Relaxed surfaces of Zn3Sn2P4Te (F222)

Miller indices refer to the conventional cell with roughly a = 5.7 Å, b = 28.6 Å, c = 17.2 Å. A slab's termination, or an adsorbate's site, needn't be the most stable one. Unless it was free, the lattice is the bulk crystal's, which may come from another functional.

A (053) slab (72 P, 36 Sn, 18 Te and 54 Zn atoms), relaxed in r2SCAN+rVV10:
180
Lattice="5.7148 0 0 0 60.6743 0 0 0 24.6893" pbc="T T F"
Te 4.33 0.066 6.897
Te 4.32 12.185 6.869
P 4.366 20.327 6.935
Te 4.309 36.5 6.865
P 4.403 56.512 7.005
P 4.265 8.091 7.091
P 4.335 16.202 7.052
P 4.45 24.364 7.09
P 4.45 32.277 7.064
P 4.336 40.483 7.117
P 4.188 4.098 7.212
P 4.433 28.31 7.233
P 4.356 44.562 7.169
P 4.343 48.655 7.263
P 4.347 52.459 7.263
Sn 3.179 18.335 7.644
Zn 3.399 22.343 7.598
Zn 3.312 34.215 7.592
Sn 2.94 42.516 7.561
Zn 3.322 58.475 7.599
Zn 3.207 6.134 7.723
Zn 3.13 9.997 7.674
Zn 3.112 14.301 7.661
Zn 3.073 38.604 7.711
Zn 3.078 2.16 7.757
Sn 3.141 26.26 7.807
Sn 3.164 30.363 7.794
Sn 3.156 54.605 7.803
Sn 3.144 46.584 7.892
Zn 3.146 50.58 7.936
Zn 5.611 20.135 8.941
Sn 5.634 8.115 9.146
Te 1.308 22.344 9.149
Zn 5.576 56.459 9.082
Zn 5.529 0.164 9.235
Sn 5.618 4.086 9.23
P 1.339 10.231 9.161
Zn 5.612 12.117 9.165
P 1.343 14.038 9.152
Sn 5.679 16.141 9.189
Zn 5.495 24.485 9.24
Zn 5.526 32.216 9.206
Te 1.303 34.384 9.214
Zn 5.541 36.568 9.186
P 1.327 38.4 9.236
Zn 5.667 44.526 9.204
Te 1.314 58.647 9.219
P 1.328 1.983 9.289
P 1.459 6.102 9.3
P 1.319 18.283 9.315
Zn 5.656 28.34 9.345
Sn 5.607 40.487 9.296
P 1.238 26.357 9.446
P 1.242 30.328 9.407
Sn 5.642 48.599 9.437
Sn 5.658 52.557 9.417
P 1.298 42.593 9.458
P 1.296 46.466 9.534
P 1.48 50.559 9.528
P 1.341 54.646 9.519
P 4.17 36.319 11.136
Zn 2.878 6.116 11.196
Sn 2.771 10.11 11.231
P 4.328 12.133 11.188
Sn 2.785 14.129 11.231
Zn 2.796 18.095 11.164
Te 4.205 20.298 11.215
P 4.191 32.441 11.19
P 4.181 60.665 11.206
P 4.241 8.068 11.303
P 4.217 16.22 11.282
P 4.186 24.297 11.251
Sn 2.741 38.407 11.343
Zn 2.777 42.355 11.308
Sn 2.753 2.088 11.383
P 4.217 4.161 11.38
Zn 2.707 22.443 11.382
P 4.328 28.362 11.364
Sn 2.773 30.362 11.441
Zn 2.804 34.373 11.379
P 4.189 40.481 11.403
Te 4.196 44.544 11.37
P 4.115 52.571 11.433
Te 4.227 56.627 11.353
Zn 2.744 58.8 11.438
Sn 2.76 26.369 11.486
Zn 2.704 46.689 11.483
P 4.1 48.593 11.451
Zn 2.805 50.6 11.537
Zn 2.726 54.499 11.478
Zn 5.583 8.251 13.212
Zn 5.662 12.149 13.152
P 1.243 14.156 13.239
Zn 5.561 16.06 13.206
Sn 5.63 32.388 13.249
Sn 5.618 36.381 13.203
Zn 5.601 3.949 13.251
Te 1.369 6.123 13.336
P 1.258 10.178 13.257
Te 1.338 18.206 13.319
P 1.332 22.268 13.286
Sn 5.599 24.342 13.347
Zn 5.662 28.376 13.311
P 1.47 34.387 13.325
Zn 5.564 40.306 13.307
P 1.36 58.588 13.31
Sn 5.61 60.661 13.306
Zn 5.634 20.394 13.382
P 1.328 38.453 13.438
P 1.359 46.529 13.407
P 1.383 54.682 13.386
P 1.323 2.084 13.483
P 1.334 30.308 13.499
Te 1.348 42.451 13.475
Zn 5.653 44.654 13.526
Sn 5.643 48.62 13.458
P 1.471 50.616 13.502
Sn 5.629 52.639 13.458
Zn 0.02 56.634 13.493
P 1.313 26.43 13.554
P 4.198 8.103 15.17
P 4.338 12.19 15.162
P 4.154 16.283 15.156
P 4.156 20.157 15.231
P 4.095 36.393 15.243
Sn 2.8 10.192 15.272
Sn 2.784 14.15 15.252
P 4.099 32.421 15.283
Zn 2.799 34.409 15.344
P 4.185 0.092 15.401
Sn 2.749 22.263 15.393
Zn 2.638 38.264 15.45
P 4.176 44.467 15.374
P 4.317 56.647 15.389
Zn 2.672 1.911 15.454
Te 4.172 4.102 15.47
Zn 2.81 18.224 15.485
P 4.184 24.349 15.454
Zn 2.684 26.181 15.504
Te 4.161 28.366 15.475
Zn 2.668 30.533 15.483
Te 4.165 40.405 15.54
Sn 2.822 46.608 15.5
P 4.201 48.711 15.538
Zn 2.754 50.633 15.524
P 4.196 52.518 15.528
Sn 2.776 54.634 15.543
Sn 2.761 58.663 15.459
Zn 2.718 6.29 15.607
Zn 2.754 42.614 15.749
Zn 0.288 12.17 16.753
Sn 0.287 16.166 16.798
Sn 0.299 8.144 16.886
Sn 0.307 32.386 16.896
Sn 0.284 36.49 16.883
Zn 0.221 60.59 16.933
Zn 0.216 24.145 16.979
Sn 0.322 44.414 17.045
Zn 0.254 48.448 17.028
Zn 0.273 52.752 17.016
Zn 0.35 56.615 16.967
Zn 0.464 4.274 17.09
Sn 0.083 20.233 17.128
Zn 0.455 28.535 17.097
Zn 0.541 40.406 17.092
P 1.49 10.29 17.426
P 1.486 14.094 17.426
P 1.499 18.187 17.52
P 1.576 34.44 17.456
P 1.331 58.651 17.477
P 1.479 22.266 17.572
P 1.592 30.472 17.626
P 1.592 38.385 17.599
P 1.478 46.548 17.638
P 1.407 54.658 17.598
P 1.546 6.238 17.684
Te 1.473 2.009 17.793
Te 1.452 26.249 17.825
P 1.508 42.422 17.755
Te 1.463 50.564 17.82

A (131) slab (36 P, 18 Sn, 9 Te and 27 Zn atoms), relaxed in r2SCAN+rVV10 with the first 34 atoms held:
90
Lattice="9.0535 0 0 2.7055 16.4378 0 0 0 28.1603" pbc="T T F"
Zn 3.732 11.232 11.596
P 5.354 12.97 11.57
P 7.279 6.338 11.852
Sn 5.446 4.594 12.024
Te 2.723 15.936 12.242
Zn 9.786 14.253 12.265
P 4.584 9.199 12.45
Sn 2.715 7.495 12.631
P 6.435 2.456 12.927
Sn 4.544 0.772 12.968
Zn 8.964 10.296 13.238
Te 10.875 12.062 13.157
P 3.613 5.336 13.611
Zn 1.883 3.729 13.719
P 8.209 15.033 13.828
Sn 6.348 13.32 13.873
Sn 8.177 6.597 14.209
P 9.973 8.366 14.172
P 2.654 1.596 14.436
Zn 3.806 16.269 14.589
P 7.342 11.161 14.747
Sn 5.446 9.498 14.816
P 9.071 4.385 15.025
Zn 7.205 2.927 15.127
P 4.487 14.155 15.369
Zn 2.91 12.413 15.495
Zn 4.544 5.704 15.776
P 6.308 7.311 15.767
Te 8.169 0.688 16.04
Zn 8.89 15.441 16.043
Zn 1.928 8.548 16.308
P 3.551 10.287 16.283
P 5.475 3.654 16.565
Sn 3.642 1.911 16.736
Te 1.886 2.486 7.308
P 8.435 9.623 7.424
Sn 4.487 10.134 7.461
P 6.969 11.228 7.737
P 8.475 5.179 8.041
Sn 7.357 7.425 8.133
Zn 0.298 0.716 8.15
Te 3.847 14.703 8.187
Sn 6.689 3.569 8.686
Sn 7.91 15.957 8.758
P 5.163 8.082 8.945
P 7.27 1.214 9.109
Zn 11.033 13.19 9.122
Zn 3.75 6.347 9.373
P 2.882 11.06 9.401
Sn 9.989 9.469 9.552
Zn 2.859 2.349 9.692
P 4.466 4.168 9.705
P 9.061 13.944 10.049
Sn 7.302 12.117 10.136
P 1.738 7.124 10.27
Zn 9.008 5.577 10.421
P 3.637 0.367 10.65
Zn 4.716 15.096 10.679
Zn 6.315 8.388 11.088
P 8.111 9.965 11.155
Zn 7.992 1.697 11.344
Te 0.98 3.362 11.292
Zn 8.026 11.576 16.952
Te 10.011 13.269 17.044
P 2.82 6.544 17.183
Sn 0.929 4.876 17.298
P 7.295 16.176 17.639
Sn 5.28 14.595 17.736
Te 9.049 9.383 17.947
Zn 7.017 7.69 17.967
P 1.69 2.619 18.247
P 6.294 12.324 18.367
Zn 8.956 0.922 18.622
P 8.046 5.665 18.725
Sn 4.468 10.547 18.665
Sn 6.378 3.74 18.974
P 3.638 15.388 19.374
Zn 5.935 0.081 19.532
Zn 11.155 13.66 19.479
Sn 3.72 6.871 19.589
P 5.605 8.524 19.631
Zn 3.111 3.573 19.696
Zn 7.561 13.113 20.019
P 7.347 1.78 20.102
Zn 10.596 9.476 20.111
P 2.658 11.461 20.099
Zn 9.411 6.493 20.298
P 4.72 4.758 20.644
Te 9.181 14.51 21.182
P 1.994 7.562 21.318

A (113) slab (36 P, 18 Sn, 9 Te and 27 Zn atoms), relaxed in r2SCAN+rVV10 with the first 30 atoms held:
90
Lattice="12.1361 0 0 2.0183 14.4267 0 0 0 25.824" pbc="T T F"
Zn 8.1 10.317 11.145
Sn 4.063 10.215 11.241
Zn 12.162 10.286 11.361
P 10.131 11.505 11.424
P 6.155 11.643 11.356
P 1.971 11.619 11.527
Zn 5.981 1.291 12.012
Zn 10.244 1.288 12.028
Sn 2.044 1.376 12.032
Te 8.113 2.769 12.23
P 12.09 2.781 12.174
P 4.135 2.765 12.286
Zn 5.963 7.11 12.704
Sn 2.044 7.105 12.844
Zn 10.262 7.071 12.979
Te 8.113 8.538 13.047
P 12.101 8.544 12.979
P 4.124 8.525 13.113
Zn 2.044 12.725 13.639
Sn 6.1 12.724 13.649
Sn 10.125 12.727 13.629
P 12.244 14.113 13.766
P 3.981 14.093 13.903
P 8.113 14.229 13.852
Zn 3.933 3.951 14.312
Sn 12.162 3.918 14.435
Zn 8.256 3.916 14.562
Te 6.094 5.37 14.641
P 10.101 5.375 14.603
P 2.087 5.365 14.679
P 2.101 12.351 7.26
P 5.943 12.377 7.307
P 10.08 12.411 7.336
Zn 12.174 11.403 7.619
Zn 4.026 11.113 7.76
Sn 7.96 11.13 7.785
Te 12.196 3.493 7.919
P 8.142 3.52 8.023
P 4.048 3.501 8.127
Sn 5.998 7.405 8.426
Zn 2.172 2.175 8.537
Zn 9.997 2.249 8.546
Sn 6.164 2.25 8.559
Te 12.187 9.096 8.858
P 4.071 9.098 8.969
P 7.952 9.033 9.122
Zn 2.229 7.798 9.338
Zn 9.958 7.987 9.266
Zn 6.05 13.227 9.547
Sn 2.056 13.261 9.545
Sn 10.157 13.345 9.672
P 2.143 0.233 9.79
P 5.963 0.182 9.94
P 10.183 0.364 9.882
Zn 7.863 4.486 10.203
Zn 12.28 4.37 10.398
Sn 4.095 4.523 10.442
Te 10.101 5.848 10.623
P 1.961 5.894 10.601
P 6.111 5.999 10.643
Sn 12.144 9.546 15.312
Zn 4.089 9.58 15.255
P 2.135 10.955 15.259
Zn 8.134 9.713 15.436
P 6.077 10.911 15.422
P 10.083 11.031 15.507
Zn 1.925 0.7 16.042
Sn 10.126 0.829 16.033
Zn 6.162 0.64 16.099
P 7.998 2.173 16.169
Te 4.042 2.21 16.28
P 12.231 2.19 16.288
Zn 1.909 6.544 16.788
P 8.029 7.868 16.813
Sn 10.187 6.594 16.858
Zn 6.153 6.53 17.163
Sn 2.058 12.481 17.187
Zn 10.139 12.599 17.228
P 12.23 8.02 17.27
Te 4.019 8.06 17.33
Sn 6.18 12.607 17.253
Zn 11.988 3.747 17.995
Sn 8.017 3.846 18.042
P 12.137 13.642 17.991
P 4.047 13.697 18.02
P 8.225 13.664 18.041
Zn 4.151 3.972 18.165
P 10.137 4.905 18.769
Te 1.909 4.941 18.941
P 6.072 4.953 18.941
